Relaxed structures from a DFT study of W on B's site in free-standing monolayer h-BN

They can include metastable forms and reference structures, such as a clean host or a free molecule. Learned potentials proposed many of the starting structures, and made any amorphous part.

A slab (B80N81W, charge +1, net moment 2 μB), relaxed in HSE06:
162
Lattice="22.4557 0 0 -11.2278 19.4472 0 0 0 16" pbc="T T F"
N 11.228 3.601 7.045
B 9.98 4.321 7.047
B 12.475 4.321 7.047
N 9.98 5.76 7.024
N 12.476 5.76 7.025
B 8.733 6.48 7.031
B 11.228 6.479 7.014
B 13.722 6.48 7.032
N 6.238 7.921 7.032
N 8.733 7.92 7.016
N 11.228 7.919 7.011
N 13.723 7.92 7.016
N 16.218 7.921 7.033
B -2.498 8.648 7.039
B 0 8.65 7.048
B 2.498 8.648 7.038
B 4.993 8.644 7.026
B 7.487 8.64 7.02
B 9.981 8.638 7.02
B 12.475 8.638 7.02
B 14.969 8.64 7.02
B 17.462 8.644 7.026
N -4.991 10.083 7.002
N -2.496 10.086 6.991
N 0 10.086 6.989
N 2.496 10.085 6.991
N 4.991 10.083 7.003
N 7.486 10.081 7.027
N 12.475 10.08 7.05
N 14.969 10.081 7.025
B -3.744 10.805 6.991
B -1.248 10.807 6.977
B 1.248 10.807 6.977
B 3.744 10.805 6.992
B 6.239 10.8 7.023
B 16.217 10.8 7.022
N -3.744 12.246 6.993
N -1.248 12.247 6.963
N 1.248 12.247 6.963
N 3.744 12.246 6.995
B -4.99 12.963 7.04
B -2.496 12.967 6.983
B 0 12.968 6.963
B 2.496 12.967 6.984
B 4.991 12.963 7.042
N -2.497 14.408 7.004
N 0 14.409 6.976
N 2.497 14.409 7.005
B -1.248 15.128 6.998
B 1.248 15.128 6.998
N -1.249 16.569 7.024
N 1.249 16.569 7.024
B 0 17.289 7.029
N 0 18.729 7.049
B 9.981 0.002 7.069
B 12.475 0.002 7.07
N 9.978 1.442 7.073
N 12.477 1.442 7.073
B 8.732 2.162 7.105
B 11.228 2.162 7.06
B 13.724 2.162 7.107
N 8.731 3.601 7.085
N 13.725 3.601 7.087
B 7.486 4.322 7.114
B 14.969 4.322 7.117
N 4.99 5.761 7.145
N 7.484 5.76 7.07
N 14.971 5.76 7.071
N 17.465 5.762 7.148
B -3.75 6.492 7.138
B 3.749 6.492 7.136
B 6.24 6.482 7.078
B 16.216 6.482 7.079
N -3.745 7.926 7.057
N -1.248 7.927 7.082
N 1.248 7.927 7.082
N 3.744 7.925 7.056
N 9.981 10.08 7.051
B 8.734 10.797 7.064
B 11.228 10.795 7.086
B 13.722 10.797 7.063
N -6.238 12.241 7.052
N 6.238 12.241 7.054
N 8.734 12.24 7.129
N 13.722 12.24 7.127
B 7.483 12.953 7.127
B 14.973 12.952 7.124
N -4.992 14.406 7.085
N 4.992 14.406 7.087
B -3.742 15.126 7.061
B 3.743 15.127 7.063
N -3.745 16.569 7.102
N 3.746 16.569 7.104
B -2.494 17.289 7.071
B 2.495 17.289 7.072
N -2.497 18.729 7.095
N 2.497 18.73 7.096
B 7.489 0.003 7.164
B 14.967 0.003 7.167
N 7.48 1.442 7.17
N 14.975 1.443 7.172
B 6.238 2.165 7.247
N 6.236 3.602 7.203
N 16.219 3.602 7.206
B 4.995 4.326 7.238
B 17.46 4.326 7.243
N -2.5 5.775 7.224
N 2.5 5.774 7.221
B -1.252 6.497 7.193
B 1.251 6.497 7.192
N 11.228 12.237 7.173
B 9.981 12.95 7.216
B 12.475 12.95 7.215
N -7.481 14.393 7.207
N 7.482 14.394 7.209
B -6.234 15.118 7.184
B 6.234 15.119 7.186
B -4.985 17.286 7.199
B 4.986 17.286 7.201
N -4.989 18.729 7.237
N 4.989 18.729 7.24
B 16.217 2.165 7.251
N 0 5.777 7.279
N -6.236 16.563 7.264
N 6.237 16.564 7.266
B 5.009 0.004 7.371
B 17.447 0.004 7.374
N 4.985 1.444 7.381
N 17.47 1.445 7.386
N 3.743 3.605 7.382
N 18.712 3.606 7.387
B -2.513 4.353 7.379
B 2.512 4.352 7.375
N 9.981 14.393 7.361
N 12.475 14.392 7.361
B 8.721 15.092 7.354
B 13.735 15.091 7.353
B -7.467 17.27 7.435
B 7.468 17.271 7.437
B 3.749 2.172 7.503
B 18.705 2.173 7.508
B 0 4.364 7.477
B 11.228 15.094 7.489
N -8.711 16.527 7.513
N 8.712 16.529 7.514
N -7.465 18.724 7.511
N 7.466 18.725 7.513
N -1.263 3.65 7.559
N 1.262 3.648 7.556
N 2.492 1.452 7.767
N 19.963 1.454 7.772
N 11.229 16.538 7.764
B 9.931 17.194 7.806
B 12.526 17.191 7.808
B -8.663 19.444 7.78
B 8.665 19.445 7.782
B -1.29 2.267 7.872
B 1.288 2.265 7.867
N -9.821 18.61 8.133
N 9.825 18.614 8.127
N -0.001 1.698 8.302
W 11.23 19.437 9.037

A slab (B80N81W, net moment 3 μB), relaxed in HSE06:
162
Lattice="22.4557 0 0 -11.2278 19.4472 0 0 0 16" pbc="T T F"
B -4.991 8.642 6.942
B -2.496 8.642 6.935
B 0 8.641 6.933
B 2.496 8.642 6.932
B 4.991 8.642 6.939
N -4.991 10.083 6.915
N -2.496 10.082 6.888
N 0 10.082 6.879
N 2.496 10.082 6.886
N 4.991 10.083 6.913
B -6.239 10.804 6.942
B -3.743 10.803 6.897
B -1.248 10.803 6.873
B 1.248 10.803 6.872
B 3.744 10.803 6.893
B 6.239 10.804 6.941
N -3.744 12.244 6.899
N -1.248 12.244 6.864
N 1.248 12.244 6.863
N 3.744 12.244 6.895
B -4.991 12.965 6.948
B -2.496 12.965 6.889
B 0 12.965 6.868
B 2.496 12.965 6.886
B 4.991 12.965 6.944
N -2.496 14.406 6.913
N 0 14.406 6.886
N 2.496 14.406 6.91
B -1.248 15.126 6.912
B 1.248 15.126 6.91
N -1.248 16.567 6.943
N 1.248 16.567 6.942
B 9.981 0.001 7.001
B 12.475 0.001 7.001
N 9.979 1.441 7.011
N 12.477 1.441 7.011
B 8.731 2.161 7.044
B 11.228 2.161 7.003
B 13.725 2.161 7.046
N 8.731 3.601 7.029
N 11.228 3.601 6.994
N 13.724 3.601 7.032
B 9.98 4.321 6.997
B 12.476 4.321 6.998
N 7.484 5.761 7.01
N 9.98 5.762 6.978
N 12.476 5.762 6.979
N 14.971 5.761 7.014
B -3.744 6.483 7.045
B 3.744 6.483 7.041
B 6.236 6.48 7.007
B 8.732 6.482 6.98
B 11.228 6.482 6.971
B 13.724 6.482 6.982
B 16.219 6.48 7.011
N -3.744 7.922 6.962
N -1.248 7.921 6.966
N 1.248 7.921 6.965
N 3.744 7.922 6.959
N 6.238 7.921 6.959
N 8.733 7.923 6.964
N 11.228 7.923 6.967
N 13.723 7.923 6.964
N 16.218 7.921 6.961
B 7.485 8.643 6.956
B 9.98 8.644 6.973
B 12.475 8.644 6.973
B 14.97 8.643 6.957
N 7.487 10.085 6.957
N 9.981 10.085 6.998
N 12.475 10.085 6.998
N 14.969 10.085 6.958
B 8.734 10.806 7.001
B 11.228 10.806 7.033
B 13.722 10.806 7.001
N -6.239 12.244 6.966
N 6.239 12.244 6.964
B -7.485 12.963 7.043
B 7.485 12.963 7.042
N -4.991 14.405 6.989
N 4.991 14.406 6.985
B -3.743 15.126 6.969
B 3.743 15.126 6.965
N -3.742 16.566 7.011
N 3.743 16.567 7.008
B -2.495 17.287 6.989
B 0 17.287 6.953
B 2.495 17.287 6.987
N -2.494 18.728 7.018
N 0 18.728 6.978
N 2.494 18.728 7.018
B 7.488 0.001 7.086
B 14.968 0.001 7.086
N 7.483 1.441 7.099
N 14.973 1.441 7.102
N 6.237 3.601 7.137
N 16.219 3.601 7.141
B 7.483 4.321 7.055
B 14.972 4.321 7.059
N -2.498 5.766 7.114
N 0 5.766 7.144
N 2.498 5.766 7.111
N 4.989 5.759 7.064
N 17.467 5.759 7.069
B -1.248 6.484 7.072
B 1.248 6.484 7.07
N 8.735 12.247 7.057
N 11.228 12.246 7.113
N 13.721 12.247 7.058
B 9.982 12.968 7.149
B 12.474 12.968 7.149
N -7.483 14.401 7.117
N 7.483 14.401 7.114
B -6.236 15.124 7.088
B 6.237 15.124 7.085
B -4.987 17.286 7.106
B 4.988 17.286 7.103
N -4.984 18.727 7.147
N 4.984 18.727 7.146
B 6.234 2.161 7.18
B 16.221 2.161 7.183
B 4.988 4.319 7.163
B 17.468 4.319 7.168
N -6.233 16.564 7.165
N 6.234 16.564 7.162
B 5.005 0 7.289
B 17.451 0 7.289
N 4.989 1.442 7.311
N 17.466 1.442 7.313
N 3.743 3.6 7.298
N 18.713 3.6 7.302
B -2.502 4.334 7.272
B 0 4.338 7.336
B 2.502 4.334 7.269
N 9.982 14.406 7.285
N 12.474 14.406 7.286
B -8.725 15.114 7.267
B 8.726 15.114 7.266
B -7.472 17.278 7.346
B 7.472 17.279 7.344
B 3.74 2.16 7.438
B 18.716 2.16 7.44
N -1.259 3.63 7.422
N 1.259 3.63 7.421
B 11.228 15.129 7.422
N -8.714 16.542 7.421
N 8.714 16.542 7.419
N -7.455 18.722 7.431
N 7.455 18.722 7.43
N 2.502 1.445 7.713
N 19.954 1.445 7.714
N 11.228 16.556 7.703
B -1.263 2.23 7.764
B 1.263 2.23 7.763
B -9.93 17.238 7.758
B 9.93 17.238 7.757
B -8.667 19.427 7.765
B 8.667 19.427 7.765
N 0 1.661 8.149
N -9.793 18.617 8.144
N 9.793 18.617 8.144
W 0 0.001 9.137

A slab (B80N81W, charge -1, net moment 4 μB), relaxed in r2SCAN+rVV10:
162
Lattice="22.4948 0 0 -11.2474 19.4811 0 0 0 16" pbc="T T F"
N 0 10.101 6.848
B -1.25 10.821 6.842
B 1.25 10.821 6.842
N -1.25 12.266 6.826
N 1.25 12.266 6.825
B -2.5 12.988 6.841
B 0 12.987 6.823
B 2.501 12.988 6.841
N -2.5 14.431 6.846
N 0 14.431 6.825
N 2.5 14.431 6.846
B -1.251 15.152 6.841
B 1.251 15.152 6.841
B 9.996 -0.001 6.919
B 12.499 -0.001 6.919
N 9.997 1.443 6.942
N 12.498 1.443 6.942
B 11.248 2.163 6.946
N -3.749 7.936 6.926
N -1.249 7.936 6.915
N 1.25 7.936 6.915
N 3.749 7.936 6.926
N 6.248 7.936 6.942
N 16.247 7.936 6.942
B -4.997 8.657 6.919
B -2.498 8.655 6.898
B 0 8.655 6.89
B 2.498 8.655 6.898
B 4.997 8.657 6.919
B 7.497 8.659 6.945
B 14.998 8.659 6.945
N -4.999 10.101 6.894
N -2.499 10.101 6.86
N 2.5 10.101 6.86
N 4.999 10.101 6.893
N 7.499 10.102 6.941
N 14.996 10.102 6.941
B -6.249 10.825 6.918
B -3.749 10.823 6.869
B 3.749 10.823 6.868
B 6.249 10.825 6.918
N -6.249 12.266 6.924
N -3.749 12.266 6.859
N 3.75 12.266 6.859
N 6.249 12.266 6.924
B -5 12.99 6.896
B 5.001 12.99 6.896
N -4.999 14.431 6.913
N 5 14.431 6.912
B -3.752 15.153 6.888
B 3.752 15.153 6.888
N -3.75 16.595 6.913
N -1.25 16.595 6.859
N 1.25 16.595 6.859
N 3.75 16.595 6.913
B -2.502 17.317 6.897
B 0 17.317 6.868
B 2.502 17.317 6.897
N -2.5 18.759 6.925
N 0 18.76 6.894
N 2.5 18.759 6.925
B 7.494 -0.001 6.988
B 15.001 -0.001 6.988
N 7.495 1.442 7.013
N 15 1.442 7.014
B 8.743 2.162 6.979
B 13.752 2.162 6.979
N 8.747 3.607 6.985
N 11.248 3.607 6.958
N 13.748 3.607 6.985
B 7.493 4.326 7.011
B 9.996 4.327 6.967
B 12.499 4.327 6.968
B 15.002 4.326 7.012
N -2.5 5.773 7.032
N 0 5.773 7.043
N 2.5 5.773 7.031
N 4.997 5.77 7.014
N 7.497 5.771 6.984
N 9.997 5.772 6.965
N 12.498 5.772 6.965
N 14.998 5.771 6.985
N 17.498 5.77 7.015
B -3.746 6.49 6.989
B -1.248 6.489 6.994
B 1.248 6.489 6.994
B 3.746 6.49 6.989
B 6.244 6.49 6.978
B 8.746 6.493 6.967
B 11.248 6.494 6.963
B 13.749 6.493 6.967
B 16.251 6.49 6.979
N 8.748 7.937 6.957
N 11.248 7.937 6.964
N 13.747 7.937 6.957
B 9.997 8.661 6.966
B 12.498 8.661 6.967
N 9.998 10.103 6.983
N 12.497 10.103 6.983
B 8.749 10.828 6.977
B 11.248 10.829 7.01
B 13.746 10.828 6.977
N 8.749 12.269 7.011
N 13.746 12.269 7.012
B -7.499 12.992 6.987
B 7.5 12.992 6.986
N -7.498 14.43 7.029
N 7.498 14.43 7.028
B -6.252 15.155 6.991
B 6.252 15.155 6.991
N -6.247 16.594 7.04
N 6.248 16.594 7.04
B -5.003 17.317 6.992
B 5.004 17.317 6.992
N -4.998 18.759 7.03
N 4.998 18.759 7.03
B 6.239 2.161 7.091
B 16.256 2.161 7.091
N 6.247 3.606 7.07
N 16.248 3.606 7.07
B 4.991 4.322 7.091
B 17.504 4.322 7.092
N 11.248 12.268 7.067
B 9.999 12.998 7.089
B 12.496 12.998 7.089
N 4.997 1.443 7.194
N 17.498 1.443 7.194
N 3.748 3.606 7.195
N 18.747 3.606 7.195
B -2.495 4.327 7.161
B 0 4.327 7.196
B 2.496 4.327 7.16
N 9.999 14.432 7.192
N 12.497 14.432 7.192
B -8.747 15.156 7.158
B 8.748 15.156 7.157
B -7.5 17.317 7.194
B 7.5 17.317 7.194
B -6.252 19.478 7.159
B 6.252 19.478 7.159
B 3.735 2.156 7.318
B 18.76 2.156 7.318
N -1.255 3.62 7.267
N 1.255 3.62 7.266
B 11.248 15.168 7.315
N -8.739 16.584 7.264
N 8.74 16.584 7.264
N -7.484 18.757 7.265
N 7.485 18.757 7.265
N 2.507 1.447 7.556
N 19.988 1.447 7.556
B -1.24 2.192 7.584
B 1.241 2.192 7.584
N 11.248 16.586 7.555
B -9.969 17.311 7.582
B 9.969 17.311 7.582
B -8.729 19.459 7.583
B 8.729 19.459 7.582
N 0 1.593 7.923
N -9.868 18.684 7.922
N 9.868 18.684 7.921
W 0 -0.001 9.177

A slab (B80N81W, charge -1, net moment 4 μB), relaxed in HSE06:
162
Lattice="22.4557 0 0 -11.2278 19.4472 0 0 0 16" pbc="T T F"
N 0 10.083 6.837
N 2.495 10.083 6.85
B -1.248 10.803 6.832
B 1.248 10.803 6.832
N -3.743 12.245 6.85
N -1.248 12.244 6.815
N 1.248 12.244 6.815
N 3.743 12.245 6.849
B -2.496 12.965 6.832
B 0 12.965 6.812
B 2.496 12.965 6.831
N -2.496 14.406 6.837
N 0 14.406 6.815
N 2.496 14.406 6.837
B -1.249 15.126 6.832
B 1.249 15.126 6.831
N -1.248 16.566 6.85
N 1.248 16.566 6.85
B 9.979 -0.001 6.912
B 12.477 -0.001 6.912
N 9.979 1.44 6.936
N 12.477 1.44 6.936
B 11.228 2.159 6.94
N -3.742 7.922 6.919
N -1.247 7.922 6.906
N 1.247 7.922 6.906
N 3.742 7.922 6.918
N 6.237 7.922 6.935
N 16.219 7.922 6.936
B -4.989 8.642 6.912
B -2.494 8.64 6.889
B 0 8.64 6.881
B 2.494 8.64 6.889
B 4.989 8.642 6.911
B 7.484 8.644 6.939
B 14.972 8.644 6.939
N -4.99 10.084 6.886
N -2.495 10.083 6.85
N 4.99 10.084 6.886
N 7.486 10.085 6.935
N 14.97 10.085 6.935
B -6.238 10.806 6.911
B -3.743 10.804 6.86
B 3.743 10.804 6.859
B 6.238 10.806 6.911
N -6.238 12.245 6.918
N 6.238 12.245 6.917
B -4.992 12.967 6.889
B 4.992 12.967 6.888
N -4.991 14.406 6.905
N 4.991 14.406 6.905
B -3.745 15.127 6.881
B 3.746 15.127 6.88
N -3.744 16.566 6.906
N 3.744 16.566 6.905
B -2.498 17.287 6.889
B 0 17.287 6.86
B 2.498 17.287 6.889
N -2.496 18.727 6.918
N 0 18.727 6.886
N 2.496 18.727 6.918
B 7.481 -0.001 6.983
B 14.975 -0.001 6.982
N 7.482 1.44 7.009
N 14.974 1.44 7.008
B 8.728 2.159 6.973
B 13.728 2.159 6.973
N 8.731 3.6 6.979
N 11.228 3.601 6.952
N 13.725 3.6 6.979
B 7.48 4.318 7.006
B 9.978 4.32 6.962
B 12.477 4.32 6.962
B 14.976 4.318 7.006
N -2.495 5.763 7.026
N 0 5.763 7.038
N 2.495 5.763 7.026
N 4.988 5.759 7.008
N 7.484 5.761 6.979
N 9.98 5.762 6.96
N 12.476 5.762 6.96
N 14.972 5.761 6.979
N 17.468 5.759 7.009
B -3.739 6.479 6.983
B -1.246 6.478 6.988
B 1.246 6.478 6.988
B 3.739 6.479 6.983
B 6.233 6.479 6.973
B 8.73 6.482 6.962
B 11.228 6.482 6.958
B 13.725 6.482 6.962
B 16.223 6.479 6.973
N 8.732 7.923 6.951
N 11.228 7.924 6.959
N 13.723 7.923 6.952
B 9.98 8.646 6.961
B 12.476 8.646 6.962
N 9.98 10.086 6.978
N 12.475 10.086 6.978
B 8.733 10.81 6.972
B 11.228 10.81 7.005
B 13.722 10.81 6.972
N 8.734 12.248 7.007
N 13.722 12.248 7.007
B -7.487 12.969 6.982
B 7.487 12.969 6.982
N -7.485 14.405 7.024
N 7.485 14.405 7.024
B -6.241 15.129 6.987
B 6.241 15.129 6.986
N -6.237 16.566 7.037
N 6.237 16.566 7.037
B -4.995 17.287 6.987
B 4.995 17.287 6.987
N -4.989 18.727 7.025
N 4.99 18.727 7.025
B 6.227 2.157 7.087
B 16.229 2.157 7.087
N 6.236 3.6 7.065
N 16.22 3.6 7.065
B 4.981 4.315 7.087
B 17.474 4.315 7.087
N 11.228 12.247 7.064
B 9.982 12.976 7.086
B 12.474 12.976 7.086
N 4.988 1.44 7.191
N 17.468 1.44 7.192
N 3.741 3.599 7.191
N 18.715 3.599 7.192
B -2.491 4.32 7.158
B 0 4.32 7.195
B 2.491 4.32 7.157
N 9.981 14.407 7.191
N 12.474 14.408 7.19
B -8.732 15.13 7.156
B 8.732 15.13 7.156
B -7.487 17.287 7.194
B 7.486 17.287 7.194
B -6.241 19.444 7.157
B 6.241 19.445 7.157
B 3.728 2.152 7.316
B 18.728 2.152 7.317
N -1.253 3.615 7.267
N 1.253 3.614 7.267
B 11.228 15.143 7.315
N -8.724 16.555 7.266
N 8.724 16.555 7.266
N -7.471 18.725 7.266
N 7.471 18.725 7.266
N 2.502 1.444 7.558
N 19.954 1.444 7.558
B -1.238 2.19 7.59
B 1.238 2.19 7.59
N 11.228 16.558 7.558
B -9.95 17.28 7.589
B 9.95 17.28 7.589
B -8.713 19.424 7.589
B 8.713 19.424 7.59
N 0 1.595 7.937
N -9.847 18.65 7.936
N 9.847 18.65 7.937
W 0.001 0 9.188

A slab (B80N81W, charge -2, net moment 3 μB), relaxed in r2SCAN+rVV10:
162
Lattice="22.4948 0 0 -11.2474 19.4811 0 0 0 16" pbc="T T F"
N 0 10.1 6.847
B -1.25 10.822 6.842
B 1.25 10.822 6.841
N -1.25 12.266 6.826
N 1.25 12.266 6.826
B -2.5 12.988 6.842
B 0 12.987 6.823
B 2.501 12.988 6.841
N -2.5 14.431 6.847
N 0 14.431 6.826
N 2.5 14.431 6.846
B -1.251 15.152 6.841
B 1.251 15.152 6.841
B 9.996 -0.001 6.918
B 12.499 -0.001 6.918
N 9.997 1.443 6.941
N 12.498 1.443 6.941
B 11.248 2.163 6.945
N -3.749 7.936 6.926
N -1.249 7.936 6.914
N 1.25 7.936 6.914
N 3.749 7.936 6.925
N 6.248 7.936 6.941
N 16.247 7.936 6.942
B -4.997 8.657 6.919
B -2.498 8.656 6.897
B 0 8.655 6.889
B 2.499 8.656 6.897
B 4.998 8.657 6.918
B 7.497 8.659 6.945
B 14.998 8.659 6.945
N -4.999 10.101 6.894
N -2.499 10.101 6.86
N 2.5 10.101 6.859
N 4.999 10.101 6.893
N 7.499 10.102 6.941
N 14.996 10.102 6.942
B -6.249 10.824 6.919
B -3.749 10.823 6.869
B 3.749 10.823 6.868
B 6.249 10.824 6.918
N -6.249 12.266 6.925
N -3.75 12.266 6.86
N 3.75 12.266 6.859
N 6.249 12.266 6.924
B -5 12.989 6.897
B 5.001 12.989 6.896
N -5 14.431 6.914
N 5 14.431 6.912
B -3.752 15.153 6.889
B 3.752 15.153 6.888
N -3.75 16.595 6.913
N -1.25 16.595 6.859
N 1.25 16.595 6.859
N 3.75 16.595 6.912
B -2.502 17.317 6.897
B 0 17.317 6.868
B 2.502 17.317 6.896
N -2.5 18.76 6.925
N 0 18.76 6.893
N 2.5 18.76 6.924
B 7.494 -0.001 6.988
B 15.001 -0.001 6.987
N 7.495 1.442 7.013
N 15 1.442 7.013
B 8.743 2.162 6.978
B 13.752 2.162 6.978
N 8.747 3.607 6.984
N 11.248 3.607 6.957
N 13.749 3.607 6.984
B 7.493 4.326 7.011
B 9.996 4.328 6.967
B 12.499 4.328 6.967
B 15.002 4.326 7.011
N -2.499 5.773 7.031
N 0 5.773 7.042
N 2.5 5.773 7.03
N 4.997 5.769 7.013
N 7.497 5.771 6.984
N 9.997 5.772 6.965
N 12.498 5.772 6.965
N 14.998 5.771 6.984
N 17.498 5.769 7.013
B -3.746 6.49 6.988
B -1.248 6.489 6.993
B 1.248 6.489 6.993
B 3.746 6.49 6.988
B 6.245 6.49 6.978
B 8.746 6.493 6.967
B 11.248 6.494 6.963
B 13.749 6.493 6.967
B 16.251 6.49 6.978
N 8.748 7.937 6.957
N 11.248 7.937 6.965
N 13.747 7.937 6.957
B 9.997 8.66 6.967
B 12.498 8.66 6.967
N 9.998 10.103 6.984
N 12.497 10.103 6.984
B 8.749 10.828 6.978
B 11.248 10.828 7.011
B 13.746 10.828 6.978
N 8.749 12.269 7.012
N 13.746 12.269 7.013
B -7.499 12.992 6.988
B 7.5 12.992 6.987
N -7.498 14.43 7.03
N 7.498 14.43 7.029
B -6.251 15.155 6.993
B 6.252 15.155 6.992
N -6.248 16.594 7.042
N 6.248 16.594 7.04
B -5.003 17.317 6.993
B 5.003 17.317 6.992
N -4.998 18.759 7.03
N 4.998 18.759 7.029
B 6.239 2.161 7.091
B 16.256 2.161 7.09
N 6.247 3.606 7.069
N 16.248 3.606 7.069
B 4.991 4.323 7.091
B 17.504 4.323 7.091
N 11.248 12.268 7.069
B 9.999 12.997 7.09
B 12.496 12.997 7.091
N 4.997 1.443 7.195
N 17.498 1.443 7.194
N 3.748 3.606 7.195
N 18.747 3.606 7.195
B -2.496 4.328 7.16
B 0 4.328 7.197
B 2.496 4.328 7.161
N 9.999 14.432 7.194
N 12.496 14.432 7.194
B -8.747 15.156 7.16
B 8.748 15.156 7.159
B -7.499 17.317 7.197
B 7.5 17.317 7.195
B -6.251 19.479 7.16
B 6.252 19.479 7.159
B 3.736 2.157 7.319
B 18.759 2.157 7.318
N -1.255 3.62 7.267
N 1.255 3.62 7.267
B 11.248 15.167 7.318
N -8.739 16.584 7.267
N 8.74 16.584 7.266
N -7.484 18.758 7.267
N 7.485 18.758 7.266
N 2.507 1.447 7.559
N 19.988 1.447 7.558
B -1.241 2.193 7.586
B 1.241 2.193 7.586
N 11.248 16.586 7.558
B -9.969 17.31 7.586
B 9.969 17.31 7.585
B -8.728 19.459 7.586
B 8.728 19.459 7.585
N 0 1.594 7.927
N -9.867 18.684 7.927
N 9.867 18.684 7.926
W 0 0 9.177

A slab (B80N81W, charge -2, net moment 5 μB), relaxed in r2SCAN+rVV10:
162
Lattice="22.4948 0 0 -11.2474 19.4811 0 0 0 16" pbc="T T F"
N 0 10.1 6.84
B -1.25 10.821 6.834
B 1.25 10.821 6.834
N -1.25 12.266 6.817
N 1.25 12.266 6.817
B -2.5 12.988 6.834
B 0 12.987 6.814
B 2.501 12.988 6.834
N -2.5 14.431 6.84
N 0 14.431 6.817
N 2.5 14.431 6.841
B -1.251 15.152 6.834
B 1.251 15.153 6.835
B 9.996 -0.001 6.918
B 12.499 -0.001 6.918
N 9.997 1.443 6.943
N 12.499 1.443 6.943
B 11.248 2.163 6.947
N -3.749 7.936 6.924
N -1.249 7.935 6.911
N 1.25 7.935 6.911
N 3.749 7.936 6.924
N 6.248 7.936 6.942
N 16.247 7.936 6.942
B -4.997 8.657 6.917
B -2.498 8.655 6.894
B 0 8.655 6.885
B 2.499 8.655 6.894
B 4.998 8.657 6.918
B 7.497 8.659 6.946
B 14.998 8.659 6.946
N -4.999 10.101 6.891
N -2.499 10.1 6.853
N 2.5 10.1 6.854
N 4.999 10.101 6.891
N 7.499 10.102 6.943
N 14.996 10.102 6.942
B -6.249 10.824 6.918
B -3.749 10.823 6.864
B 3.75 10.823 6.864
B 6.249 10.824 6.918
N -6.249 12.266 6.924
N -3.75 12.266 6.854
N 3.75 12.266 6.854
N 6.249 12.266 6.925
B -5 12.989 6.894
B 5.001 12.989 6.894
N -5 14.431 6.912
N 5 14.431 6.912
B -3.752 15.153 6.885
B 3.752 15.153 6.886
N -3.75 16.595 6.912
N -1.25 16.595 6.854
N 1.251 16.595 6.854
N 3.751 16.595 6.912
B -2.502 17.317 6.894
B 0 17.317 6.864
B 2.502 17.317 6.895
N -2.5 18.76 6.925
N 0 18.76 6.892
N 2.501 18.76 6.925
B 7.494 -0.001 6.99
B 15.001 -0.001 6.991
N 7.495 1.442 7.017
N 15 1.442 7.017
B 8.743 2.162 6.981
B 13.752 2.162 6.981
N 8.747 3.607 6.987
N 11.248 3.607 6.96
N 13.749 3.607 6.987
B 7.494 4.326 7.015
B 9.996 4.328 6.97
B 12.499 4.328 6.97
B 15.002 4.326 7.015
N -2.499 5.773 7.033
N 0 5.773 7.045
N 2.5 5.773 7.034
N 4.997 5.769 7.016
N 7.497 5.771 6.987
N 9.997 5.772 6.968
N 12.498 5.772 6.968
N 14.998 5.771 6.987
N 17.498 5.769 7.016
B -3.746 6.49 6.99
B -1.248 6.489 6.994
B 1.249 6.489 6.994
B 3.746 6.49 6.99
B 6.245 6.49 6.98
B 8.746 6.493 6.97
B 11.248 6.494 6.966
B 13.749 6.493 6.969
B 16.251 6.49 6.98
N 8.748 7.937 6.959
N 11.248 7.937 6.968
N 13.748 7.937 6.959
B 9.998 8.66 6.97
B 12.498 8.66 6.969
N 9.998 10.103 6.987
N 12.497 10.103 6.987
B 8.749 10.828 6.981
B 11.248 10.828 7.015
B 13.746 10.828 6.98
N 8.749 12.269 7.017
N 13.746 12.269 7.016
B -7.499 12.992 6.99
B 7.5 12.992 6.99
N -7.498 14.43 7.034
N 7.498 14.43 7.034
B -6.251 15.155 6.995
B 6.252 15.155 6.995
N -6.248 16.594 7.045
N 6.248 16.594 7.046
B -5.003 17.317 6.995
B 5.004 17.317 6.995
N -4.998 18.759 7.034
N 4.999 18.759 7.034
B 6.239 2.161 7.096
B 16.256 2.161 7.096
N 6.247 3.606 7.074
N 16.248 3.606 7.074
B 4.991 4.323 7.096
B 17.504 4.323 7.096
N 11.248 12.268 7.074
B 9.999 12.997 7.096
B 12.496 12.997 7.096
N 4.997 1.443 7.201
N 17.498 1.443 7.201
N 3.748 3.606 7.201
N 18.747 3.606 7.201
B -2.496 4.328 7.166
B 0 4.328 7.202
B 2.496 4.328 7.166
N 9.999 14.432 7.201
N 12.497 14.432 7.201
B -8.747 15.156 7.166
B 8.748 15.156 7.166
B -7.499 17.317 7.203
B 7.5 17.317 7.203
B -6.251 19.479 7.166
B 6.252 19.479 7.166
B 3.736 2.157 7.326
B 18.759 2.157 7.326
N -1.255 3.62 7.274
N 1.255 3.62 7.274
B 11.248 15.167 7.326
N -8.739 16.584 7.274
N 8.74 16.584 7.274
N -7.484 18.758 7.274
N 7.485 18.758 7.274
N 2.507 1.447 7.567
N 19.988 1.447 7.567
B -1.241 2.193 7.594
B 1.241 2.193 7.594
N 11.248 16.586 7.567
B -9.969 17.31 7.594
B 9.969 17.31 7.594
B -8.728 19.459 7.594
B 8.728 19.459 7.594
N 0 1.594 7.935
N -9.867 18.684 7.935
N 9.867 18.684 7.935
W 0 0 9.186
